Relaxed surfaces of LiO2Al7N6 (Pbam)

Miller indices refer to the conventional cell with roughly a = 5.0 Å, b = 43.0 Å, c = 3.1 Å. A slab's termination, or an adsorbate's site, needn't be the most stable one. Unless it was free, the lattice is the bulk crystal's, which may come from another functional.

A (010) slab (28 Al, 4 Li, 24 N and 8 O atoms), relaxed in r2SCAN:
64
Lattice="3.0887 0 0 0 4.9689 0 0 0 55.2654" pbc="T T F"
O 1.544 1.062 7.178
Li 1.544 4.122 7.176
Al 0 1.568 7.894
O 0 3.363 8.012
N 0 0.909 9.675
Al 0 3.992 9.693
Al 1.544 1.494 10.578
N 1.544 3.394 10.585
N 1.544 0.909 12.375
Al 1.544 3.981 12.38
Al 0 1.496 13.278
N 0 3.393 13.282
N 0 0.908 15.072
Al 0 3.981 15.075
Al 1.544 1.496 15.976
N 1.544 3.393 15.979
N 1.544 0.908 17.769
Al 1.544 3.981 17.772
Al 0 1.496 18.673
N 0 3.393 18.677
N 0 0.908 20.466
Al 0 3.981 20.47
Al 1.544 1.496 21.37
N 1.544 3.393 21.375
N 1.544 0.91 23.163
Al 1.544 3.98 23.169
Al 0 1.504 24.064
N 0 3.392 24.078
O 0 0.87 25.729
Al 0 4.058 25.84
O 1.544 3.572 26.606
Li 1.544 1.537 26.719
Li 1.544 3.432 28.547
O 1.544 1.397 28.659
Al 0 0.911 29.426
O 0 4.099 29.537
N 0 1.577 31.188
Al 0 3.465 31.201
Al 1.544 0.989 32.097
N 1.544 4.059 32.103
N 1.544 1.576 33.89
Al 1.544 3.473 33.895
Al 0 0.988 34.796
N 0 4.061 34.8
N 0 1.576 36.588
Al 0 3.473 36.592
Al 1.544 0.988 37.493
N 1.544 4.061 37.497
N 1.544 1.576 39.286
Al 1.544 3.473 39.289
Al 0 0.988 40.19
N 0 4.06 40.194
N 0 1.576 41.983
Al 0 3.473 41.987
Al 1.544 0.988 42.886
N 1.544 4.06 42.891
N 1.544 1.574 44.68
Al 1.544 3.475 44.687
Al 0 0.977 45.572
N 0 4.059 45.59
O 0 1.606 47.254
Al 0 3.401 47.372
Li 1.544 0.847 48.089
O 1.544 3.907 48.088

A (021) slab (112 Al, 16 Li, 96 N and 32 O atoms), relaxed in r2SCAN with the first 96 atoms held:
256
Lattice="4.9689 0 0 0 43.4735 0 0 0 26.1624" pbc="T T F"
Al 1.495 14.002 10.854
N 3.392 14.007 10.855
Al 0.989 35.739 10.854
N 4.061 35.744 10.855
N 0.909 15.776 11.109
Al 3.98 15.782 11.109
N 1.575 37.513 11.109
Al 3.474 37.519 11.109
Al 1.496 5.773 11.233
N 3.392 5.777 11.233
Al 0.989 27.51 11.233
N 4.061 27.514 11.233
N 0.908 7.548 11.488
Al 3.98 7.551 11.488
N 1.576 29.284 11.488
Al 3.473 29.288 11.488
O 3.571 19.184 11.598
Li 1.536 19.296 11.614
O 3.882 40.921 11.598
Li 0.948 41.033 11.614
Li 3.433 21.105 11.874
O 1.398 21.217 11.89
Li 4.021 42.842 11.874
O 1.087 42.954 11.89
Al 1.496 11.113 11.999
N 3.393 11.117 12
Al 0.989 32.85 11.999
N 4.061 32.854 12
N 0.908 12.887 12.254
Al 3.98 12.892 12.255
N 1.576 34.624 12.254
Al 3.473 34.628 12.255
Al 1.495 2.882 12.378
N 3.394 2.888 12.379
Al 0.989 24.619 12.378
N 4.06 24.625 12.379
N 0.908 4.657 12.633
Al 3.98 4.662 12.634
N 1.576 26.394 12.633
Al 3.474 26.399 12.634
Al 1.503 16.45 12.765
N 3.391 16.463 12.767
Al 0.981 38.186 12.765
N 4.062 38.199 12.767
O 0.869 18.097 13.002
Al 4.058 18.206 13.018
O 1.615 39.834 13.002
Al 3.396 39.943 13.018
Al 1.496 8.224 13.145
N 3.393 8.227 13.145
Al 0.988 29.96 13.145
N 4.061 29.964 13.145
N 0.908 9.998 13.399
Al 3.98 10.002 13.4
N 1.576 31.735 13.399
Al 3.473 31.739 13.4
Al 1.573 0.019 13.527
O 3.354 0.128 13.543
Al 0.911 21.756 13.527
O 4.1 21.865 13.543
N 0.907 1.763 13.777
Al 3.987 1.776 13.779
N 1.578 23.5 13.777
Al 3.466 23.513 13.779
Al 1.495 13.563 13.911
N 3.392 13.568 13.912
Al 0.989 35.3 13.911
N 4.061 35.305 13.912
N 0.909 15.337 14.166
Al 3.98 15.344 14.167
N 1.575 37.074 14.166
Al 3.474 37.08 14.167
Al 1.496 5.334 14.29
N 3.392 5.338 14.291
Al 0.989 27.071 14.29
N 4.061 27.075 14.291
N 0.908 7.109 14.545
Al 3.98 7.113 14.545
N 1.576 28.845 14.545
Al 3.473 28.849 14.545
O 3.571 18.745 14.655
Li 1.536 18.858 14.671
O 3.882 40.482 14.655
Li 0.948 40.594 14.671
Li 3.433 20.666 14.931
O 1.398 20.778 14.947
Li 4.021 42.403 14.931
O 1.087 42.515 14.947
Al 1.496 10.674 15.057
N 3.393 10.678 15.057
Al 0.989 32.411 15.057
N 4.061 32.415 15.057
N 0.908 12.448 15.311
Al 3.98 12.453 15.312
N 1.576 34.185 15.311
Al 3.473 34.189 15.312
N 3.358 9.131 7.011
N 4.096 30.868 7.011
Al 1.6 9.271 7.204
Al 0.885 31.008 7.204
O 3.348 1.067 7.302
N 0.869 10.896 7.281
O 4.105 22.804 7.302
N 1.616 32.633 7.281
Al 4.073 10.718 7.432
Al 3.381 32.455 7.432
Al 1.682 1.054 7.692
N 0.902 2.648 7.669
Al 0.802 22.791 7.692
N 1.583 24.385 7.669
Al 4.119 2.51 7.845
N 3.356 14.461 7.798
Al 3.334 24.246 7.845
N 4.098 36.198 7.798
Al 1.589 14.599 7.992
Al 0.895 36.336 7.992
N 0.867 16.23 8.061
N 1.617 37.967 8.061
N 3.372 6.217 8.18
Al 4.068 16.066 8.21
N 4.082 27.954 8.18
Al 3.386 37.803 8.21
Al 3.954 7.956 8.312
Al 3.499 29.693 8.312
Al 1.614 6.313 8.369
N 0.891 7.993 8.367
Al 0.87 28.05 8.369
N 1.594 29.73 8.367
Li 1.626 19.697 8.671
O 3.451 19.67 8.693
Li 0.858 41.434 8.671
O 4.003 41.406 8.693
Li 3.441 21.423 8.774
Li 4.012 43.159 8.774
Al 1.488 11.592 8.88
N 3.382 11.57 8.924
O 1.349 21.652 8.858
Al 0.997 33.329 8.88
N 4.071 33.306 8.924
O 1.135 43.389 8.858
Al 3.969 13.35 9.138
Al 3.485 35.087 9.138
N 0.897 13.339 9.175
N 1.587 35.075 9.175
N 3.393 3.339 9.302
Al 1.496 3.36 9.29
Al 0.988 25.097 9.29
N 4.061 25.076 9.302
Al 3.968 5.14 9.525
Al 3.485 26.877 9.525
N 0.894 5.113 9.555
N 1.59 26.85 9.555
Al 1.491 16.926 9.667
N 3.377 16.896 9.71
N 4.076 38.633 9.71
Al 0.993 38.663 9.667
Al 4.035 18.674 9.932
Al 3.418 40.411 9.932
O 0.85 18.54 9.963
O 1.634 40.277 9.963
Al 1.5 8.689 10.097
N 3.4 8.661 10.064
Al 0.984 30.426 10.097
N 4.053 30.398 10.064
Al 3.976 10.443 10.34
N 0.911 10.455 10.328
N 1.574 32.192 10.328
Al 3.477 32.18 10.34
Al 1.587 0.456 10.511
O 3.36 0.612 10.451
Al 0.898 22.193 10.511
O 4.094 22.349 10.451
N 0.917 2.225 10.705
Al 4 2.23 10.747
N 1.567 23.962 10.705
Al 3.453 23.967 10.747
Al 1.493 2.448 15.438
N 3.396 2.445 15.434
Al 0.992 24.185 15.438
N 4.058 24.182 15.434
N 0.916 4.232 15.707
Al 3.986 4.2 15.685
Al 3.467 25.937 15.685
N 1.569 25.969 15.707
Al 1.516 15.996 15.799
N 3.402 16 15.843
Al 0.969 37.732 15.799
N 4.051 37.737 15.843
Al 4.07 17.77 16.034
Al 3.383 39.507 16.034
O 0.874 17.613 16.097
O 1.61 39.35 16.097
N 3.377 7.779 16.213
N 4.077 29.516 16.213
Al 1.482 7.756 16.256
Al 1.003 29.493 16.256
N 0.897 9.549 16.469
Al 3.97 9.539 16.502
N 1.587 31.285 16.469
Al 3.484 31.275 16.502
Al 0.932 21.287 16.611
O 4.117 21.419 16.579
Al 1.553 43.024 16.611
O 3.336 43.156 16.579
N 0.895 1.326 16.83
N 1.589 23.063 16.83
Al 3.98 1.293 16.875
Al 3.473 23.03 16.875
Al 1.485 13.101 17.025
N 3.384 13.115 17.003
Al 1 34.838 17.025
N 4.07 34.852 17.003
N 0.908 14.891 17.253
Al 3.978 14.865 17.264
N 1.577 36.628 17.253
Al 3.475 36.602 17.264
N 3.375 4.9 17.407
Al 4.095 6.582 17.407
N 4.078 26.637 17.407
Al 3.358 28.319 17.407
Al 1.469 4.933 17.467
Al 1.015 26.67 17.467
N 0.885 6.673 17.595
N 1.6 28.41 17.595
O 3.618 18.316 17.685
O 3.836 40.053 17.685
Li 1.527 18.544 17.768
Li 0.957 40.281 17.768
O 1.516 20.296 17.853
Li 3.341 20.268 17.875
O 0.968 42.033 17.853
Li 4.113 42.005 17.875
Al 1.585 10.389 17.968
Al 0.899 32.126 17.968
N 3.354 10.221 18.112
N 4.1 31.957 18.112
Al 4.076 11.855 18.182
Al 3.378 33.591 18.182
Al 1.586 2.16 18.326
Al 0.899 23.896 18.326
N 0.874 11.992 18.371
N 1.611 33.729 18.371
N 3.353 1.99 18.475
N 4.1 23.727 18.475
Al 4.085 3.611 18.565
Al 3.369 25.348 18.565
Al 1.637 15.731 18.704
Al 0.848 37.468 18.704
N 0.874 3.751 18.759
N 1.61 25.488 18.759
N 3.387 15.589 18.883
Al 4.167 17.182 18.854
N 4.067 37.326 18.883
Al 3.287 38.919 18.854
O 0.863 17.173 19.244
O 1.621 38.91 19.244

A (110) slab (84 Al, 12 Li, 72 N and 24 O atoms), relaxed in r2SCAN:
192
Lattice="3.0887 0 0 0 43.3183 0 0 0 30.8151" pbc="T T F"
Al 1.544 17.804 7.459
N 0 18.658 7.609
Al 0 14.956 7.783
N 1.544 15.991 7.842
N 0 13.233 7.892
N 1.544 10.504 8.067
Al 1.544 12.302 8.279
N 1.544 5.081 8.381
Al 1.544 6.852 8.379
Al 0 9.742 8.532
Li 1.544 1.612 8.64
N 0 7.794 8.636
O 1.544 43.025 8.897
Al 0 4.346 8.985
O 1.544 23.443 8.999
Li 1.544 21.433 9.086
O 0 2.522 9.178
Al 0 18.926 9.443
Al 1.544 39.539 9.375
N 1.544 37.773 9.463
Al 0 42.426 9.487
Al 0 23.939 9.636
N 0 40.496 9.569
Al 1.544 16.206 9.803
O 0 20.667 9.876
N 1.544 18.071 10.11
Al 0 37.063 10.085
N 1.544 12.526 10.297
Al 1.544 34.224 10.298
N 0 35.137 10.318
N 0 15.369 10.373
Al 0 8.006 10.569
N 0 9.831 10.601
Al 0 13.433 10.624
N 0 29.69 10.678
Al 0 31.417 10.712
N 1.544 32.466 10.727
Al 0 2.642 10.97
N 0 4.491 10.972
Al 1.544 10.773 10.953
N 1.544 26.954 10.966
Al 1.544 28.786 11.12
N 1.544 7.212 11.242
O 0 24.418 11.259
O 0 42.521 11.299
Al 1.544 5.331 11.506
Al 0 40.777 11.528
O 1.544 2.009 11.618
Al 0 26.25 11.572
Al 0 20.895 11.671
Li 1.544 0.129 11.987
Al 1.544 18.234 12.018
O 1.544 21.717 12.012
N 0 37.278 12.041
Li 1.544 23.643 12.113
N 1.544 40.033 12.226
Al 0 15.539 12.313
Al 0 35.473 12.33
N 0 19.202 12.457
N 0 13.719 12.636
Al 1.544 38.161 12.571
Al 1.544 32.725 12.697
N 1.544 16.505 12.767
N 1.544 11.019 12.933
N 1.544 34.599 12.898
Al 1.544 7.431 13.122
N 1.544 29.064 13.124
Al 1.544 12.878 13.248
N 0 31.884 13.207
N 1.544 5.56 13.439
Al 0 10.194 13.538
N 0 26.375 13.503
Al 0 29.964 13.529
Li 1.544 2.189 13.618
N 0 8.301 13.721
Al 1.544 27.358 13.879
O 1.544 0.248 13.997
Li 1.544 22.007 14.044
O 1.544 23.911 14.006
Al 0 4.86 14.17
Al 1.544 40.255 14.168
O 0 3.066 14.36
Al 0 19.366 14.355
Al 0 24.749 14.364
N 1.544 38.38 14.448
Al 1.544 16.698 14.677
O 0 21.108 14.699
N 0 41.095 14.718
Al 0 42.99 14.668
Al 1.544 34.836 14.886
N 1.544 18.546 15.009
N 1.544 13.083 15.218
Al 0 32.112 15.204
Al 0 37.67 15.212
N 0 15.887 15.347
N 0 35.77 15.278
N 0 10.398 15.537
N 0 30.281 15.468
Al 0 8.498 15.603
Al 0 14.056 15.612
N 1.544 33.085 15.598
N 1.544 27.622 15.806
Al 1.544 11.332 15.929
Al 0 3.178 16.147
N 0 5.073 16.097
O 0 25.06 16.117
Al 1.544 29.47 16.139
N 1.544 7.788 16.367
Al 0 21.419 16.451
Al 0 26.802 16.46
O 0 43.102 16.455
Al 1.544 5.913 16.648
Al 0 41.308 16.646
O 1.544 2.602 16.818
O 1.544 22.257 16.809
Li 1.544 24.161 16.771
Al 1.544 18.81 16.936
N 0 37.867 17.094
Li 1.544 0.661 17.197
Al 0 16.204 17.287
N 0 19.793 17.313
Al 0 35.974 17.277
N 1.544 40.608 17.376
N 0 14.284 17.608
Al 1.544 33.291 17.567
N 1.544 17.104 17.691
Al 1.544 38.737 17.693
N 1.544 11.569 17.917
N 1.544 35.149 17.882
N 1.544 29.663 18.048
Al 1.544 13.443 18.118
Al 1.544 8.007 18.244
N 0 32.449 18.179
N 0 26.966 18.358
Al 0 10.695 18.486
Al 0 30.629 18.502
N 1.544 6.135 18.589
Li 1.544 22.525 18.702
Li 1.544 2.721 18.828
N 0 8.89 18.774
O 1.544 24.451 18.803
Al 1.544 27.934 18.797
Al 0 25.274 19.145
O 1.544 0.84 19.197
Al 0 19.918 19.243
Al 0 5.392 19.287
Al 1.544 40.837 19.309
O 0 3.647 19.516
O 0 21.75 19.556
N 1.544 38.956 19.573
Al 1.544 17.382 19.695
Al 0 0.208 19.845
N 1.544 19.214 19.849
N 0 41.677 19.844
Al 1.544 35.395 19.862
N 1.544 13.703 20.088
Al 0 14.751 20.104
N 0 16.478 20.137
Al 0 32.735 20.191
N 0 36.337 20.214
Al 0 38.162 20.246
N 0 30.799 20.442
N 0 11.031 20.497
Al 1.544 11.944 20.517
N 1.544 33.642 20.518
Al 0 9.105 20.73
N 1.544 28.098 20.705
O 0 25.501 20.939
Al 1.544 29.962 21.012
N 0 5.672 21.246
Al 0 22.23 21.179
Al 0 3.742 21.328
Al 1.544 6.629 21.44
N 1.544 8.395 21.352
Al 0 27.242 21.372
O 0 0.327 21.638
Li 1.544 24.735 21.729
O 1.544 22.725 21.817
Al 0 41.822 21.83
O 1.544 3.143 21.918
Li 1.544 1.238 22.175
N 0 38.374 22.179
Al 0 36.426 22.283
Al 1.544 39.316 22.436
N 1.544 41.087 22.434
Al 1.544 33.866 22.536
N 1.544 35.665 22.748
N 0 32.935 22.923
N 1.544 30.177 22.974
Al 0 31.212 23.032
N 0 27.51 23.206
Al 1.544 28.365 23.356

A (110) slab (140 Al, 20 Li, 120 N and 40 O atoms), relaxed in r2SCAN:
320
Lattice="3.0887 0 0 0 43.3183 0 0 0 40.6873" pbc="T T F"
Al 0 14.921 7.48
Al 1.544 17.774 7.456
N 0 18.6 7.62
Al 1.544 12.45 7.664
N 1.544 15.927 7.826
Al 1.544 6.906 8.195
N 0 13.277 8.344
Al 0 9.717 8.449
N 1.544 10.685 8.468
N 0 7.933 8.777
Al 0 4.434 8.863
Li 1.544 1.621 9.073
O 1.544 23.669 9.051
N 1.544 5.329 9.239
Li 1.544 21.655 9.275
O 0 2.794 9.422
Al 0 18.957 9.442
O 1.544 43.203 9.43
N 0 40.597 9.601
Al 0 24.239 9.671
Al 1.544 16.218 9.814
O 0 20.677 9.905
N 1.544 37.86 9.882
Al 0 42.392 9.874
Al 1.544 39.698 9.995
N 1.544 18.073 10.12
Al 0 13.541 10.197
N 0 35.122 10.17
Al 0 36.96 10.291
Al 1.544 10.92 10.465
N 0 15.389 10.471
N 1.544 32.383 10.472
Al 1.544 34.223 10.585
Al 0 8.103 10.726
N 1.544 12.711 10.848
N 0 29.639 10.764
Al 0 31.48 10.891
N 0 9.997 10.983
N 1.544 26.865 10.978
Al 1.544 5.489 11.147
Al 1.544 28.731 11.16
Al 0 2.79 11.257
N 1.544 7.341 11.419
O 0 24.387 11.366
N 0 4.634 11.722
Al 0 20.92 11.7
Al 0 26.215 11.676
O 0 42.512 11.695
O 1.544 2.137 11.785
Al 1.544 18.274 12.04
N 1.544 39.893 11.984
O 1.544 21.704 12.063
Li 1.544 0.138 12.154
Li 1.544 23.645 12.172
N 0 37.17 12.259
Al 0 15.6 12.387
Al 0 40.853 12.356
N 0 19.222 12.501
N 1.544 34.451 12.552
Al 1.544 38.142 12.63
Al 1.544 12.917 12.737
N 1.544 16.551 12.812
N 0 31.734 12.855
Al 0 35.425 12.925
Al 0 10.206 12.984
N 0 13.875 13.148
N 1.544 29.013 13.156
Al 1.544 32.71 13.228
Al 1.544 7.537 13.327
N 1.544 11.163 13.413
Al 0 29.997 13.531
Al 0 4.832 13.621
N 0 26.352 13.571
N 0 8.507 13.741
Li 1.544 2.16 13.872
N 1.544 5.815 14.046
Al 1.544 27.346 13.957
Li 1.544 22.022 14.144
O 1.544 23.886 14.081
O 1.544 0.32 14.204
N 0 41.073 14.276
O 0 3.254 14.385
Al 0 19.404 14.404
Al 0 24.732 14.444
N 1.544 38.36 14.563
Al 1.544 16.743 14.728
Al 0 42.874 14.72
O 0 21.113 14.824
N 0 35.657 14.855
Al 1.544 40.202 14.897
Al 0 14.068 15.057
N 1.544 18.571 15.062
N 1.544 32.958 15.157
Al 0 37.504 15.187
Al 1.544 11.371 15.353
N 0 15.902 15.379
N 0 30.264 15.471
Al 1.544 34.808 15.486
Al 0 8.696 15.664
N 1.544 13.212 15.684
Al 0 32.117 15.793
N 1.544 27.592 15.857
Al 1.544 6.001 15.965
N 0 10.54 15.995
Al 1.544 29.453 16.137
Al 0 3.322 16.178
O 0 25.039 16.192
N 1.544 7.855 16.298
Al 0 26.791 16.53
O 0 42.979 16.516
N 0 5.163 16.605
Al 0 21.431 16.592
O 1.544 2.634 16.725
N 1.544 40.414 16.82
Li 1.544 24.171 16.914
Li 1.544 0.683 17.033
Al 1.544 18.788 16.969
O 1.544 22.228 16.964
N 0 37.721 17.11
Al 0 16.112 17.29
Al 0 41.367 17.275
N 0 19.743 17.412
N 1.544 35.032 17.41
Al 1.544 38.683 17.549
Al 1.544 13.429 17.606
N 1.544 17.066 17.726
N 0 32.348 17.718
Al 0 35.996 17.846
Al 0 10.752 17.918
N 0 14.389 18.039
N 1.544 29.674 18.053
Al 1.544 8.068 18.218
Al 1.544 33.313 18.154
N 1.544 11.712 18.355
N 0 26.994 18.41
Al 0 5.383 18.5
Al 0 30.641 18.485
N 0 9.032 18.657
Li 1.544 2.724 18.764
Al 1.544 27.97 18.832
O 1.544 24.498 18.886
N 1.544 6.348 18.955
Li 1.544 22.582 18.971
O 1.544 0.825 19.08
Al 0 25.323 19.245
N 0 41.602 19.172
O 0 3.793 19.277
Al 0 19.944 19.298
N 1.544 38.909 19.468
Al 0 0.102 19.619
Al 1.544 17.274 19.635
O 0 21.672 19.684
N 0 36.222 19.768
Al 1.544 40.753 19.818
Al 0 14.601 19.959
N 1.544 19.115 19.958
N 1.544 33.54 20.076
Al 0 38.066 20.11
Al 1.544 11.924 20.277
N 0 16.442 20.29
N 0 30.866 20.398
Al 1.544 35.384 20.411
Al 0 9.242 20.578
N 1.544 13.768 20.611
N 1.544 28.193 20.729
Al 0 32.707 20.728
Al 1.544 6.555 20.869
N 0 11.086 20.92
O 0 25.636 21.004
Al 0 3.887 21.068
Al 1.544 30.034 21.053
N 1.544 8.399 21.219
O 0 0.197 21.41
Al 0 21.985 21.442
Al 0 27.364 21.389
N 0 5.706 21.516
O 1.544 3.165 21.607
Li 1.544 24.726 21.717
N 1.544 40.96 21.732
O 1.544 22.81 21.802
Li 1.544 1.266 21.923
Al 1.544 19.338 21.856
N 0 38.276 22.03
Al 0 16.667 22.202
Al 0 41.925 22.187
N 0 20.314 22.278
N 1.544 35.596 22.332
Al 1.544 13.995 22.533
Al 1.544 39.241 22.469
N 1.544 17.634 22.635
N 0 32.919 22.649
Al 0 11.312 22.841
Al 0 36.556 22.769
N 0 14.96 22.97
N 1.544 30.242 22.961
Al 1.544 8.625 23.138
Al 1.544 33.879 23.081
N 1.544 12.276 23.278
N 0 27.565 23.275
Al 0 5.941 23.413
Al 0 31.196 23.397
N 0 9.587 23.577
Li 1.544 3.306 23.655
O 1.544 25.08 23.723
Al 1.544 28.52 23.718
Li 1.544 23.137 23.773
N 1.544 6.894 23.868
O 1.544 1.356 23.963
Al 0 25.877 24.095
N 0 42.145 24.082
O 0 4.329 24.172
Al 0 20.517 24.158
N 1.544 39.453 24.389
Al 0 0.668 24.51
O 0 22.269 24.496
Al 1.544 17.855 24.55
N 0 36.768 24.692
Al 1.544 41.307 24.722
N 1.544 19.716 24.83
Al 0 15.191 24.895
N 1.544 34.096 25.004
Al 0 38.612 25.023
Al 1.544 12.5 25.202
N 0 17.044 25.216
N 0 31.406 25.309
Al 1.544 35.937 25.334
Al 0 9.804 25.5
N 1.544 14.35 25.53
N 1.544 28.737 25.625
Al 0 33.24 25.63
Al 1.544 7.106 25.79
N 0 11.651 25.832
O 0 26.195 25.863
Al 0 4.434 25.968
Al 1.544 30.565 25.96
N 1.544 8.948 26.125
Al 0 22.576 26.243
O 0 0.736 26.302
Al 0 27.904 26.283
N 0 6.235 26.411
O 1.544 3.67 26.483
Li 1.544 25.286 26.544
O 1.544 23.422 26.607
N 1.544 41.493 26.641
Al 1.544 19.962 26.73
Li 1.544 1.83 26.815
N 0 38.801 26.946
N 0 20.956 27.116
Al 0 42.476 27.067
Al 0 17.311 27.156
N 1.544 36.145 27.274
Al 1.544 39.771 27.361
Al 1.544 14.598 27.46
N 1.544 18.295 27.531
N 0 33.434 27.54
Al 0 37.102 27.704
Al 0 11.883 27.762
N 0 15.574 27.833
N 1.544 30.757 27.875
Al 1.544 34.391 27.951
Al 1.544 9.166 28.057
N 1.544 12.857 28.135
N 0 28.086 28.187
Al 0 6.455 28.332
Al 0 31.708 28.3
N 0 10.138 28.428
Li 1.544 3.852 28.534
Li 1.544 23.663 28.516
O 1.544 25.604 28.625
Al 1.544 29.034 28.647
N 1.544 7.415 28.703
O 1.544 1.853 28.903
O 0 4.796 28.992
Al 0 21.093 29.012
Al 0 26.388 28.987
N 0 42.674 28.966
O 0 22.921 29.321
N 1.544 39.967 29.268
Al 0 1.2 29.431
Al 1.544 18.577 29.528
Al 1.544 41.819 29.54
N 1.544 20.443 29.71
N 0 37.311 29.704
Al 0 15.828 29.796
N 1.544 34.597 29.839
N 0 17.669 29.924
Al 0 39.205 29.962
Al 1.544 13.085 30.102
N 1.544 14.925 30.215
N 0 31.919 30.216
Al 1.544 36.388 30.223
Al 0 10.348 30.396
N 0 12.186 30.518
Al 0 33.767 30.49
N 1.544 29.236 30.567
Al 1.544 7.61 30.692
Al 0 4.916 30.813
N 1.544 9.448 30.805
O 0 26.631 30.782
Al 1.544 31.09 30.873
Al 0 23.069 31.016
N 0 6.711 31.087
Al 0 28.351 31.246
O 0 1.195 31.265
O 1.544 4.105 31.258
Li 1.544 25.653 31.413
N 1.544 41.979 31.448
Li 1.544 2.368 31.614
O 1.544 23.639 31.637
Al 0 42.874 31.825
N 0 39.375 31.91
N 1.544 36.623 32.22
Al 0 37.591 32.239
N 0 34.031 32.344
Al 1.544 40.402 32.493
N 1.544 31.381 32.862
Al 1.544 34.858 33.024
N 0 28.708 33.067
Al 1.544 29.534 33.231
Al 0 32.387 33.208
